Relaxed point defects in Y4Al2O9 (P21/c)

Each is one defect in a periodic cell, named by the atoms that it adds and removes. Nearby atoms may have rearranged, and its site needn't be the most stable one. Unless it was free, the lattice is the bulk crystal's, which may come from another functional.

Ca in place of one Y atom (Al16CaO72Y31, charge +1), loosely relaxed in r2SCAN:
120
Lattice="-3.8337 0 -10.5588 7.373 -10.4701 0.0005 -7.373 -10.4701 -0.0005" pbc="T T T"
O -4.434 -13.272 -10.342
O -4.517 -2.587 -10.312
O -1.266 -13.27 -10.154
O -8.724 -13.3 -10.131
Y 0.683 -11.835 -9.919
Y -6.5 -11.756 -9.833
Y -2.949 -11.748 -9.692
Y -2.842 -1.283 -9.575
O -8.345 -10.547 -9.49
O -4.733 -10.384 -9.458
O -1.061 -10.555 -9.406
O -8.44 -7.76 -9.449
Al 0.732 -7.31 -9.433
Al -6.807 -7.1 -9.382
O 2.172 -9.907 -9.345
Al -2.715 -17.657 -9.195
Al -2.59 -7.161 -9.17
O -0.927 -7.783 -9.145
O -2.802 -5.454 -8.97
O -6.669 -5.426 -8.888
O -2.808 -15.953 -8.833
O 1.54 -8.728 -8.635
Y -4.663 -14.751 -8.499
O 0.986 -5.858 -8.518
Y -4.714 -4.271 -8.526
Y -1.088 -14.584 -8.274
Y -1.124 -4.124 -8.26
O -6.411 -13.359 -8.14
O 1.031 -13.189 -8.103
O -6.302 -7.991 -7.959
O -3.195 -13.233 -7.896
O -3.11 -2.899 -7.893
O -2.99 -18.5 -7.67
O -3.087 -7.988 -7.706
Y -8.354 -9.309 -7.606
Y -1.038 -9.453 -7.463
Y -4.761 -9.459 -7.35
O -2.717 -0.347 -7.218
O -6.592 -10.749 -7.128
O -2.837 -10.683 -6.941
Ca 2.736 -9.595 -6.939
O 0.655 -10.664 -6.751
Al -6.731 -12.411 -6.665
Al 0.59 -12.373 -6.603
O -1.043 -13.013 -6.509
Al -2.675 -12.359 -6.472
O -0.99 -2.54 -6.477
Al -2.626 -1.931 -6.515
O -1.034 -15.799 -6.405
O -4.65 -15.537 -6.354
O -1.11 -5.282 -6.387
O -4.662 -5.188 -6.42
Y -6.509 -6.533 -6.146
Y 0.852 -6.349 -6.093
Y -2.923 -16.983 -6.002
Y -2.895 -6.57 -5.927
O -0.695 -18.61 -5.696
O -0.732 -8.019 -5.71
O -4.981 -8.049 -5.473
O 2.322 -7.849 -5.486
O 1.12 -12.984 -5.061
O -6.178 -12.831 -5.07
O -3.075 -2.404 -4.899
O -3.075 -12.837 -4.846
Y -0.931 -14.38 -4.606
Y -0.996 -3.87 -4.581
Y -4.693 -14.37 -4.359
Y 2.653 -14.447 -4.375
O -2.781 -15.585 -4.17
Al -1.197 -19.051 -4.104
O -2.833 -18.416 -4.134
O 0.827 -15.776 -4.134
Al -1.149 -8.548 -4.081
O 0.798 -5.224 -4.135
O -2.778 -5.139 -4.114
Al 2.886 -8.518 -3.973
O -2.8 -7.942 -4.048
Al -4.441 -8.544 -3.896
O 2.779 -10.25 -3.829
O -8.427 -10.209 -3.47
O -4.604 -10.212 -3.453
O -1.031 -10.208 -3.541
Y 0.904 -11.436 -3.291
Y -6.471 -11.45 -3.202
Y -2.827 -11.586 -2.981
Y 4.476 -11.593 -3.024
O -0.768 -12.927 -2.825
O -0.768 -2.45 -2.823
O -0.682 -18.11 -2.719
O -0.637 -7.635 -2.671
O -4.954 -12.894 -2.571
O 2.424 -12.901 -2.625
O 2.502 -7.709 -2.472
O -4.835 -7.66 -2.422
Y -2.77 -16.809 -2.34
Y -2.736 -6.341 -2.229
Y 0.843 -16.677 -2.01
Y 0.873 -6.192 -2
O 2.786 -15.475 -1.713
O 2.82 -4.995 -1.707
O -1.049 -15.494 -1.632
O -0.98 -4.981 -1.533
Al -1.164 -13.793 -1.342
Al -1.144 -3.269 -1.307
Al -4.423 -13.805 -1.181
Al 2.935 -13.818 -1.223
O -2.793 -13.167 -1.173
O 4.569 -13.194 -1.243
O 0.97 -10.533 -1.174
O -2.777 -10.384 -1.105
O 4.494 -10.413 -1.149
Y -0.948 -19.625 -1.05
O -6.519 -10.537 -1.016
Y -0.862 -9.182 -0.925
Y -4.645 -9.191 -0.734
Y 2.702 -9.115 -0.655
O 4.718 -7.658 -0.554
O -2.46 -7.625 -0.405
O 0.484 -18.124 -0.193
O 0.766 -7.736 -0.19

Ca in place of one Y atom (Al16CaO72Y31, atomic moments summing to 0.9 μB), loosely relaxed in r2SCAN:
120
Lattice="-3.8337 0 -10.5588 7.373 -10.4701 0.0005 -7.373 -10.4701 -0.0005" pbc="T T T"
O -4.452 -13.26 -10.363
O -4.434 -2.776 -10.369
O -8.663 -13.275 -10.167
O -1.303 -13.246 -10.195
Y -6.562 -11.798 -9.911
Y 0.796 -11.817 -9.907
Y -2.929 -11.76 -9.686
Y -2.94 -1.266 -9.667
O -8.377 -10.537 -9.423
O -1.012 -10.543 -9.408
O -4.779 -10.413 -9.435
O 2.586 -10.402 -9.434
Al 0.587 -7.091 -9.352
O -8.42 -7.712 -9.337
O -1.048 -7.736 -9.332
Al -6.761 -7.126 -9.349
Al -2.696 -17.611 -9.207
Al -2.684 -7.116 -9.217
O -2.805 -5.411 -8.956
O -2.904 -15.923 -8.908
O -6.652 -15.898 -8.841
O -6.522 -5.507 -8.77
Y -4.711 -14.677 -8.499
Y -4.677 -4.222 -8.512
Ca -1.046 -14.585 -8.343
Y -1.092 -4.071 -8.292
O -6.398 -13.201 -8.126
O 1.091 -13.156 -8.114
O -6.281 -8.071 -7.956
O -3.299 -13.118 -7.863
O 1.118 -7.992 -7.948
O -3.134 -2.758 -7.902
O -3.074 -18.465 -7.716
O -3.093 -7.965 -7.731
Y -8.338 -9.325 -7.545
Y -0.98 -9.316 -7.535
Y -4.732 -9.49 -7.314
Y 2.615 -9.483 -7.319
O 4.579 -10.667 -6.985
O -6.614 -10.659 -6.886
O -2.766 -10.615 -6.888
O 0.739 -10.639 -6.865
Al -6.752 -12.361 -6.621
Al 0.609 -12.355 -6.636
O -1.029 -12.96 -6.501
Al -2.653 -12.307 -6.464
O -1.012 -2.499 -6.47
Al -2.646 -1.861 -6.482
O -1.074 -15.833 -6.383
O -4.664 -15.633 -6.402
O -1.061 -5.306 -6.419
O -4.624 -5.165 -6.4
Y -6.477 -6.494 -6.249
Y 0.866 -6.502 -6.178
Y -2.916 -17.035 -5.943
Y -2.872 -6.569 -5.933
O -0.741 -18.526 -5.681
O -0.774 -8.04 -5.677
O -4.979 -7.998 -5.5
O 2.37 -8.011 -5.485
O -6.196 -12.932 -5.076
O 1.142 -12.938 -5.08
O -3.056 -12.896 -4.863
O -3.08 -2.417 -4.884
Y -0.964 -14.358 -4.637
Y -0.957 -3.913 -4.616
Y -4.701 -14.44 -4.376
Y 2.669 -14.436 -4.403
O 0.818 -15.775 -4.182
O 0.819 -5.298 -4.152
Al -1.18 -19.078 -4.082
O -2.817 -18.442 -4.076
O -2.774 -15.634 -4.144
Al -1.184 -8.607 -4.076
O -2.774 -5.159 -4.133
O -2.819 -7.969 -4.049
Al -4.458 -8.582 -3.944
Al 2.918 -8.587 -3.939
O -4.591 -10.286 -3.674
O 2.786 -10.291 -3.671
O -8.416 -10.272 -3.573
O -1.041 -10.27 -3.565
Y 0.912 -11.471 -3.25
Y -6.46 -11.469 -3.243
Y -2.857 -11.613 -3.019
Y 4.512 -11.624 -3.018
O -0.749 -12.966 -2.84
O -0.753 -2.491 -2.845
O -0.672 -18.181 -2.668
O -0.656 -7.709 -2.669
O -4.953 -12.94 -2.61
O 2.431 -12.944 -2.628
O -4.86 -7.732 -2.454
O 2.532 -7.734 -2.446
Y -2.748 -16.866 -2.274
Y -2.748 -6.387 -2.27
Y 0.848 -16.709 -2.072
Y 0.861 -6.238 -2.046
O 2.799 -15.514 -1.707
O 2.813 -5.036 -1.717
O -1.018 -15.527 -1.639
O -1.014 -5.053 -1.635
Al -1.152 -13.825 -1.359
Al -1.143 -3.35 -1.357
Al -4.422 -13.841 -1.208
Al 2.947 -13.842 -1.218
O -2.785 -13.201 -1.238
O 4.59 -13.216 -1.236
O -6.425 -10.521 -1.133
O 0.952 -10.529 -1.141
O -2.836 -10.391 -1.145
O 4.529 -10.396 -1.146
Y -0.917 -19.68 -0.896
Y -0.897 -9.21 -0.905
Y -4.648 -9.132 -0.661
Y 2.719 -9.138 -0.652
O -2.539 -7.662 -0.407
O 4.839 -7.648 -0.397
O 0.618 -18.174 -0.211
O 0.616 -7.701 -0.21

Ca in place of one Y atom (Al16CaO72Y31, charge +2, atomic moments summing to 0.9 μB), loosely relaxed in r2SCAN:
120
Lattice="-3.8337 0 -10.5588 7.373 -10.4701 0.0005 -7.373 -10.4701 -0.0005" pbc="T T T"
O -4.435 -13.274 -10.343
O -4.54 -2.575 -10.306
O -1.27 -13.283 -10.165
O -8.708 -13.34 -10.131
Y 0.629 -11.931 -9.925
Y -6.489 -11.762 -9.843
Y -2.957 -11.759 -9.697
Y -2.8 -1.337 -9.599
O -8.336 -10.559 -9.506
Al 0.693 -7.189 -9.477
O -1.062 -10.575 -9.388
O -4.726 -10.389 -9.447
O -8.462 -7.764 -9.434
Al -6.823 -7.101 -9.38
O 2.157 -9.618 -9.311
Al -2.738 -17.657 -9.215
O -0.879 -7.824 -9.102
Al -2.563 -7.183 -9.146
O -2.768 -5.479 -8.948
O -6.675 -5.43 -8.886
O -2.817 -15.955 -8.838
O 1.694 -8.559 -8.6
Y -4.663 -14.734 -8.494
O 0.919 -5.766 -8.537
Y -4.701 -4.295 -8.535
Y -1.093 -14.597 -8.271
Y -1.096 -4.14 -8.246
O -6.4 -13.334 -8.138
O 1.029 -13.223 -8.112
O -6.308 -7.992 -7.963
O -3.189 -13.234 -7.894
O -3.11 -2.916 -7.898
O -3.082 -18.508 -7.7
O -3.067 -8.017 -7.692
Y -8.367 -9.323 -7.627
Y -1.106 -9.484 -7.418
Y -4.784 -9.458 -7.339
O -2.733 -0.362 -7.243
O -6.624 -10.731 -7.116
O -2.879 -10.69 -6.89
O 0.709 -10.659 -6.897
Ca 2.757 -9.637 -6.77
Al -6.733 -12.401 -6.66
Al 0.603 -12.364 -6.633
O -1.037 -12.976 -6.519
Al -2.685 -12.368 -6.461
O -0.985 -2.551 -6.477
Al -2.621 -1.948 -6.525
O -1.045 -15.785 -6.405
O -4.659 -15.551 -6.358
O -1.111 -5.291 -6.369
O -4.664 -5.193 -6.429
Y -6.519 -6.526 -6.158
Y 0.842 -6.352 -6.078
Y -2.923 -16.983 -6.013
Y -2.9 -6.568 -5.924
O -0.751 -18.587 -5.743
O -0.721 -8.039 -5.708
O -5.003 -8.047 -5.468
O 2.298 -7.849 -5.447
O 1.142 -12.928 -5.081
O -6.172 -12.826 -5.069
O -3.068 -2.387 -4.898
O -3.054 -12.868 -4.835
Y -0.952 -14.361 -4.615
Y -0.998 -3.876 -4.575
Y -4.695 -14.378 -4.361
Y 2.648 -14.431 -4.402
O 0.822 -15.747 -4.153
O -2.785 -15.596 -4.185
Al -1.206 -19.044 -4.143
O -2.844 -18.421 -4.136
Al -1.148 -8.554 -4.073
O -2.799 -7.945 -4.053
O 0.797 -5.227 -4.126
O -2.787 -5.132 -4.113
O 2.791 -10.248 -3.856
Al -4.444 -8.545 -3.897
Al 2.879 -8.508 -3.938
O -1.021 -10.224 -3.571
O -8.429 -10.19 -3.464
O -4.604 -10.216 -3.44
Y 0.903 -11.444 -3.275
Y -6.464 -11.465 -3.202
Y -2.822 -11.586 -2.984
Y 4.486 -11.609 -3.022
O -0.67 -18.094 -2.77
O -0.757 -12.933 -2.824
O -0.777 -2.449 -2.819
O -0.634 -7.651 -2.656
O -4.959 -12.906 -2.569
O 2.432 -12.904 -2.631
Y -2.767 -16.8 -2.354
O -4.839 -7.663 -2.423
O 2.516 -7.724 -2.431
Y -2.74 -6.343 -2.229
Y 0.85 -16.662 -2.04
Y 0.877 -6.201 -1.991
O 2.782 -15.495 -1.709
O 2.831 -5.01 -1.712
O -1.051 -15.504 -1.628
O -0.969 -4.99 -1.508
Al -1.16 -13.8 -1.344
O 4.561 -13.225 -1.252
Al -1.143 -3.276 -1.305
Y -0.927 -19.608 -1.151
Al -4.412 -13.821 -1.189
Al 2.923 -13.839 -1.236
O -2.788 -13.171 -1.178
O 0.987 -10.531 -1.165
O -2.757 -10.384 -1.111
O 4.546 -10.434 -1.09
O -6.537 -10.535 -1
Y -0.86 -9.175 -0.897
Y -4.631 -9.191 -0.74
Y 2.71 -9.137 -0.635
O 4.735 -7.651 -0.55
O -2.479 -7.634 -0.402
O 0.473 -18.129 -0.217
O 0.801 -7.754 -0.166

Ca in place of one Y atom (Al16CaO72Y31, charge +3), loosely relaxed in r2SCAN:
120
Lattice="-3.8337 0 -10.5588 7.373 -10.4701 0.0005 -7.373 -10.4701 -0.0005" pbc="T T T"
O -4.455 -13.252 -10.352
O -4.427 -2.794 -10.325
O -8.641 -13.287 -10.14
O -1.259 -13.243 -10.082
O -0.556 -10.533 -10.019
Y -6.571 -11.817 -9.904
Y 1.125 -11.989 -9.664
Y -3.001 -11.785 -9.683
Y -2.841 -1.271 -9.642
O 2.683 -10.42 -9.463
O -8.342 -10.542 -9.413
O -4.815 -10.414 -9.434
O -1.056 -7.81 -9.366
Al -6.781 -7.112 -9.352
Al 0.569 -7.139 -9.379
O -8.411 -7.757 -9.301
Al -2.669 -17.614 -9.206
Al -2.677 -7.149 -9.213
O -2.818 -15.911 -8.968
O -2.763 -5.46 -8.87
O -6.63 -5.448 -8.881
O -6.661 -15.96 -8.814
Y -4.702 -14.75 -8.534
Y -4.642 -4.351 -8.471
Y -1.082 -14.634 -8.283
Y -1.065 -4.102 -8.276
O -6.357 -13.239 -8.108
O 1.077 -13.379 -8.005
O 1.096 -8.043 -7.969
O -3.178 -13.317 -7.912
O -6.225 -8.005 -7.947
O -3.175 -2.789 -7.878
O -3.082 -18.45 -7.716
O -3.034 -8.007 -7.71
Y -0.915 -9.256 -7.564
Y -8.337 -9.325 -7.537
O -2.637 -10.76 -7.351
Y -4.719 -9.479 -7.358
Y 2.662 -9.48 -7.357
O 0.742 -10.781 -7.222
O 4.594 -10.681 -7.007
O -6.592 -10.673 -6.934
Al -6.753 -12.371 -6.629
Al -2.62 -12.353 -6.573
Al 0.622 -12.41 -6.613
O -1.006 -13.039 -6.503
O -1.021 -2.511 -6.482
Al -2.656 -1.87 -6.485
O -1.059 -15.859 -6.408
O -4.658 -15.664 -6.413
O -1.046 -5.332 -6.394
O -4.662 -5.21 -6.373
Y 0.879 -6.505 -6.187
Y -6.501 -6.557 -6.128
Y -2.91 -17.037 -5.936
Y -2.882 -6.551 -5.946
O -0.739 -8.121 -5.712
O -0.702 -18.65 -5.606
O 2.379 -8.073 -5.535
O -4.962 -8.05 -5.504
O -6.239 -12.891 -5.052
O 1.171 -12.856 -5.038
O -3.122 -12.781 -4.955
O -3.095 -2.345 -4.853
Y -0.945 -14.396 -4.615
Y -0.953 -3.909 -4.602
Y -4.707 -14.391 -4.416
Y 2.655 -14.424 -4.371
O -2.784 -15.575 -4.152
O 0.816 -5.253 -4.179
O -2.822 -18.405 -4.065
O 0.826 -15.746 -4.135
Al -1.18 -8.61 -4.084
O -2.808 -7.951 -4.076
O -2.797 -5.128 -4.146
Al -1.206 -19.071 -3.987
Al -4.448 -8.567 -3.926
Al 2.906 -8.54 -3.949
O -4.61 -10.263 -3.624
O -1.062 -10.283 -3.614
O 2.769 -10.208 -3.472
O -1.188 -20.661 -3.207
Y -6.476 -11.459 -3.187
Y 0.865 -11.465 -3.185
Y 4.435 -11.659 -3.014
Y -2.87 -11.615 -3.026
O -0.77 -12.979 -2.854
O -0.789 -2.464 -2.839
O -0.657 -7.704 -2.682
O -0.643 -18.112 -2.647
O -4.969 -12.932 -2.608
O 2.451 -12.907 -2.572
O 2.473 -7.538 -2.591
O -4.843 -7.687 -2.453
Y -2.79 -16.81 -2.279
Y -2.769 -6.358 -2.265
Y 0.823 -6.153 -2.066
Y 0.866 -16.662 -2.015
O 2.832 -15.447 -1.674
O -1.065 -5.005 -1.653
O 2.795 -5.018 -1.668
O -1.032 -15.507 -1.616
Al -1.168 -13.805 -1.355
Al -1.154 -3.313 -1.343
Al -4.424 -13.826 -1.2
O -2.794 -13.18 -1.236
O 4.608 -13.083 -1.161
O -2.849 -10.392 -1.151
Al 2.982 -13.786 -1.149
O 0.772 -10.615 -1.091
O -6.392 -10.535 -1.107
Y -0.831 -19.63 -0.891
Y -0.975 -9.181 -0.891
Ca 2.373 -8.942 -0.884
Y -4.629 -9.118 -0.66
O 4.154 -10.353 -0.616
O -2.589 -7.655 -0.417
O 4.908 -7.627 -0.422
O 0.648 -18.192 -0.211
O 0.517 -7.621 -0.198

Ca in place of one Y atom (Al32CaO144Y63, charge -1), relaxed in r2SCAN:
240
Lattice="3.5393 -10.4701 -10.5583 -3.5393 -10.4701 10.5583 -11.2067 0 -10.5593" pbc="T T T"
Y -8.577 -9.469 -17.875
O -6.624 -10.663 -17.541
Al -6.483 -12.329 -17.04
O -8.821 -8.016 -16.05
O -6.891 -12.901 -15.441
Y -8.539 -14.436 -14.948
Al -5.012 -8.627 -14.65
O -6.647 -7.991 -14.623
Al -8.293 -8.587 -14.485
O -8.429 -10.296 -14.226
O -4.863 -10.308 -14.214
O -1.049 -10.295 -14.231
Y -2.928 -11.471 -13.789
Y -6.686 -11.61 -13.563
O -4.576 -12.981 -13.392
O -8.78 -12.96 -13.176
O -4.48 -7.742 -13.236
O -8.687 -7.68 -13.045
Y -6.61 -6.414 -12.817
Y -10.354 -16.712 -12.609
Y -10.344 -6.26 -12.588
O -8.401 -15.528 -12.27
O -8.403 -5.031 -12.256
Al -4.982 -13.831 -11.906
Al -8.254 -13.861 -11.772
O -6.62 -13.235 -11.788
Al -8.254 -3.369 -11.759
O -10.367 -10.614 -11.698
O -2.878 -10.532 -11.687
O -6.567 -10.44 -11.706
O 0.706 -10.391 -11.701
Y -4.741 -9.193 -11.424
Ca -8.485 -9.152 -11.233
Y -1.122 -9.132 -11.208
O -6.296 -7.599 -10.939
O -10.598 -18.165 -10.762
O -3.18 -7.692 -10.769
O -10.679 -7.634 -10.739
O -4.43 -13.26 -10.359
O -8.686 -13.318 -10.173
O -1.289 -13.287 -10.16
O -8.662 -2.81 -10.154
Y -6.569 -11.786 -9.919
Y 0.814 -11.802 -9.904
Y -10.299 -11.734 -9.703
Y -2.938 -11.736 -9.672
Y -10.31 -1.266 -9.662
Al -6.787 -17.564 -9.361
O -8.372 -10.613 -9.368
O -1.001 -10.546 -9.417
O -4.769 -10.412 -9.407
O 2.586 -10.409 -9.432
Al -6.793 -7.096 -9.351
O -8.423 -18.201 -9.336
O -8.425 -7.712 -9.297
O -1.04 -7.736 -9.316
Al -10.06 -17.586 -9.211
Al -10.058 -7.116 -9.207
Al -2.676 -7.116 -9.208
O -10.195 -15.884 -8.936
O -6.646 -15.897 -8.862
O -2.821 -15.884 -8.943
O -10.189 -5.408 -8.908
O -2.814 -5.413 -8.936
O -6.64 -5.428 -8.823
Y -4.697 -14.697 -8.517
Y -4.691 -4.235 -8.514
Y -1.088 -14.555 -8.295
Y -8.462 -14.54 -8.292
Y -8.456 -4.092 -8.29
O -6.357 -13.206 -8.112
O 1.015 -13.207 -8.12
O -6.345 -2.727 -8.117
O -6.259 -18.463 -7.956
O -10.548 -13.221 -7.887
O -3.176 -13.224 -7.891
O -6.25 -7.996 -7.945
O 1.122 -7.989 -7.947
O -10.557 -2.75 -7.889
O -10.451 -18.445 -7.726
O -10.474 -7.971 -7.718
O -3.079 -7.97 -7.722
Y -8.357 -9.326 -7.572
Y -8.354 -19.789 -7.549
Y -0.98 -9.322 -7.541
Y -12.116 -9.476 -7.322
Y -4.751 -9.472 -7.317
O -2.786 -10.659 -6.966
O 0.756 -10.653 -6.903
O -10.178 -10.646 -6.921
O -6.611 -10.642 -6.86
Al 0.621 -12.357 -6.628
Al -6.754 -12.35 -6.626
Al -6.75 -1.88 -6.629
O -8.39 -12.969 -6.497
O -1.016 -12.972 -6.511
Al -10.025 -12.324 -6.477
Al -2.649 -12.328 -6.482
O -8.386 -2.496 -6.515
O -8.438 -15.781 -6.422
O -1.066 -15.785 -6.425
O -12.028 -15.643 -6.401
O -4.65 -15.643 -6.409
O -8.437 -5.303 -6.412
O -1.065 -5.312 -6.421
O -12.033 -5.175 -6.408
O -4.651 -5.167 -6.409
Y -6.503 -16.967 -6.182
Y -6.507 -6.504 -6.188
Y 0.873 -6.503 -6.163
Y -10.258 -17.044 -5.931
Y -2.884 -17.038 -5.935
Y -10.25 -6.57 -5.943
Y -2.886 -6.567 -5.934
O -8.138 -18.516 -5.691
O -8.149 -8.042 -5.686
O -0.772 -8.047 -5.682
O -4.993 -18.48 -5.487
O -12.375 -8.01 -5.479
O -4.993 -8 -5.481
O -6.212 -12.936 -5.077
O 1.153 -12.946 -5.083
O -6.214 -2.458 -5.079
O -10.44 -12.9 -4.875
O -3.065 -12.896 -4.882
O -3.068 -2.419 -4.879
Y -8.331 -14.382 -4.622
Y -0.947 -14.373 -4.63
Y -8.331 -3.901 -4.627
Y -0.951 -3.911 -4.619
Y -12.082 -14.449 -4.373
Y -4.707 -14.442 -4.389
Y -4.709 -3.97 -4.391
O -6.551 -15.775 -4.161
O 0.815 -15.775 -4.152
O -6.553 -5.296 -4.153
O 0.809 -5.296 -4.157
O -2.821 -18.443 -4.057
O -10.148 -15.64 -4.141
O -2.77 -15.633 -4.141
Al -8.557 -8.611 -4.087
Al -1.19 -8.622 -4.083
O -10.195 -7.975 -4.054
O -2.822 -7.972 -4.057
O -10.145 -5.163 -4.141
O -2.777 -5.159 -4.142
Al -4.457 -19.061 -3.937
Al -11.831 -8.59 -3.934
Al -4.457 -8.587 -3.935
O -11.963 -10.293 -3.665
O -4.586 -10.293 -3.672
O -8.413 -10.276 -3.58
O -1.058 -10.302 -3.639
Y -6.46 -11.472 -3.247
Y 0.904 -11.47 -3.215
Y -10.228 -11.62 -3.02
Y -2.848 -11.62 -3.018
Y -2.859 -1.151 -3.015
O -8.129 -12.963 -2.842
O -0.761 -12.986 -2.842
O -0.755 -2.495 -2.837
O -0.662 -18.192 -2.67
O -8.031 -7.716 -2.675
O -0.665 -7.733 -2.67
O -4.954 -12.954 -2.613
O -12.319 -12.938 -2.607
O -4.94 -2.48 -2.614
O -4.846 -18.208 -2.448
O -12.229 -7.742 -2.444
O -4.857 -7.741 -2.445
Y -2.755 -16.859 -2.269
Y -10.122 -6.388 -2.274
Y -2.743 -6.394 -2.269
Y -6.527 -16.718 -2.051
Y -6.515 -6.239 -2.053
O -4.566 -15.519 -1.701
O -4.563 -5.045 -1.698
O -8.386 -15.522 -1.646
O -1.021 -15.535 -1.619
O -8.388 -5.066 -1.618
O -1.029 -5.054 -1.636
Al -8.521 -13.825 -1.357
Al -1.149 -3.354 -1.351
Al -1.156 -13.83 -1.348
Al -4.424 -13.85 -1.207
O -10.156 -13.203 -1.229
O -2.791 -13.209 -1.234
Al -4.417 -3.377 -1.206
O -2.783 -2.733 -1.227
O -13.8 -10.532 -1.131
O -6.422 -10.535 -1.134
O -10.206 -10.393 -1.143
O -2.833 -10.398 -1.143
Y -0.901 -19.674 -0.888
Y -8.269 -9.205 -0.901
Y -0.887 -9.201 -0.869
Y -12.027 -9.139 -0.657
Y -4.642 -9.138 -0.653
O -2.54 -18.122 -0.399
O -9.915 -7.657 -0.405
O -2.581 -7.662 -0.407
O -6.767 -7.694 -0.205
O -0.636 -13.265 0.213
O -7.982 -13.25 0.197
O -0.607 -2.778 0.199
O -4.836 -13.293 0.397
Y -2.713 -11.807 0.65
Y -10.093 -11.802 0.652
Y -6.471 -11.74 0.882
O -4.54 -10.552 1.143
O -11.914 -10.545 1.136
O -8.318 -10.409 1.124
O -0.963 -10.417 1.149
Al -2.948 -17.562 1.207
O -4.598 -7.738 1.235
Al -2.961 -7.099 1.202
Al -6.232 -7.118 1.347
O -2.81 -15.892 1.693
O -2.814 -5.43 1.696
Y -0.856 -4.237 2.046
Y -0.854 -14.696 2.051
Y -4.62 -14.553 2.269
O -2.528 -13.203 2.45
O -2.439 -7.997 2.612
O -6.712 -13.222 2.665
O -6.628 -7.97 2.836
Y -4.517 -9.323 3.015
Y -8.286 -9.469 3.232
O -6.334 -10.66 3.59
O -10.157 -10.646 3.654
O -2.796 -10.646 3.685
Al -2.922 -12.352 3.94
O -4.557 -12.972 4.058
Al -6.19 -12.33 4.077
Y -2.67 -6.505 4.386
O -4.316 -8.05 4.877
O -2.382 -12.933 5.488
Al -4.727 -8.614 6.478
O -4.585 -10.282 6.967
Y -2.629 -11.471 7.318

V in place of one Al atom (Al15O72VY32, charge +2), loosely relaxed in r2SCAN:
120
Lattice="-3.8337 0 -10.5588 7.373 -10.4701 0.0005 -7.373 -10.4701 -0.0005" pbc="T T T"
O -4.514 -13.165 -10.348
O -4.464 -2.757 -10.337
O -8.832 -13.372 -10.211
O -1.306 -13.293 -10.155
Y 0.806 -11.818 -9.906
Y -2.889 -11.722 -9.664
Y -6.435 -11.635 -9.716
Y -3.016 -1.21 -9.583
O -8.403 -10.588 -9.459
O -0.988 -10.541 -9.431
O 2.562 -10.388 -9.416
O -4.698 -10.332 -9.432
O -8.417 -7.77 -9.363
Al -6.785 -7.104 -9.368
Al 0.583 -7.106 -9.359
O -1.049 -7.749 -9.35
Al -2.676 -17.6 -9.23
Al -2.676 -7.115 -9.221
O -2.811 -15.893 -8.963
O -6.655 -5.435 -8.86
O -2.808 -5.418 -8.914
O -6.657 -15.922 -8.823
Y -4.692 -14.72 -8.571
Y -4.694 -4.244 -8.503
Y -1.081 -14.571 -8.294
Y -1.094 -4.129 -8.206
O -6.426 -13.281 -8.139
O 1.025 -13.206 -8.102
O -6.262 -7.993 -7.953
O 1.108 -8.007 -7.951
O -3.235 -13.214 -7.879
O -3.124 -2.797 -7.889
O -3.073 -18.45 -7.733
O -3.076 -7.963 -7.728
Y -8.358 -9.312 -7.589
Y -0.971 -9.32 -7.553
Y 2.613 -9.468 -7.297
Y -4.72 -9.437 -7.317
O -6.597 -10.723 -7.186
O 4.574 -10.7 -7.063
O -2.78 -10.652 -6.985
O 0.748 -10.652 -6.868
Al -6.755 -12.367 -6.657
Al 0.603 -12.358 -6.617
O -4.646 -15.644 -6.464
O -1.035 -12.988 -6.519
Al -2.657 -12.318 -6.489
Al -2.643 -1.874 -6.476
O -1.072 -15.79 -6.402
O -1.061 -5.31 -6.377
O -4.663 -5.185 -6.4
O -1.003 -2.508 -6.425
Y -6.505 -6.515 -6.176
Y 0.869 -6.515 -6.208
Y -2.871 -17.057 -5.954
Y -2.893 -6.57 -5.936
O -0.759 -18.551 -5.71
O -0.775 -8.025 -5.699
O -5.012 -8.06 -5.466
O 2.382 -7.99 -5.485
O 1.108 -12.948 -5.054
O -6.126 -12.797 -5.097
O -3.06 -12.836 -4.856
O -3.107 -2.405 -4.88
Y -4.686 -14.417 -4.612
Y -0.944 -14.374 -4.624
Y -0.978 -3.931 -4.559
Y 2.654 -14.442 -4.388
O 0.879 -5.249 -4.159
Al -1.168 -19.089 -4.104
O -2.801 -18.449 -4.088
O 0.802 -15.772 -4.142
O -2.825 -15.609 -4.11
Al -1.17 -8.585 -4.102
O -2.784 -5.165 -4.137
O -2.817 -7.984 -4.046
Al -4.452 -8.6 -3.912
Al 2.923 -8.556 -3.933
O -8.396 -10.288 -3.633
O -1.011 -10.254 -3.612
O 2.786 -10.253 -3.628
O -4.575 -10.3 -3.544
Y 0.942 -11.458 -3.24
Y -6.52 -11.431 -3.234
Y -2.729 -11.515 -3.061
Y 4.506 -11.624 -3.012
O -0.797 -12.923 -2.815
O -0.757 -2.466 -2.832
O -0.672 -18.182 -2.681
O -0.631 -7.704 -2.693
O 2.413 -12.949 -2.606
O -5.134 -13.167 -2.536
O 2.572 -7.661 -2.453
O -4.847 -7.729 -2.438
Y -2.649 -16.929 -2.301
Y -2.77 -6.377 -2.257
Y 0.825 -6.258 -2.078
Y 0.88 -16.71 -2.035
O 2.809 -15.515 -1.697
O -1.001 -5.025 -1.679
O -1 -15.504 -1.6
O 2.887 -5.122 -1.384
Al -1.112 -13.805 -1.339
Al -1.147 -3.33 -1.34
V -4.433 -13.905 -1.166
Al 2.949 -13.847 -1.202
O -2.829 -13.251 -1.225
O 4.582 -13.205 -1.231
O -6.443 -10.562 -1.124
O 0.964 -10.52 -1.135
O -2.768 -10.447 -1.104
O 4.556 -10.393 -1.149
Y -0.901 -19.673 -0.865
Y -0.863 -9.173 -0.895
Y -4.647 -9.186 -0.695
Y 2.743 -9.136 -0.677
O -2.521 -7.657 -0.414
O 4.851 -7.651 -0.402
O 0.617 -18.176 -0.22
O 0.622 -7.653 -0.23
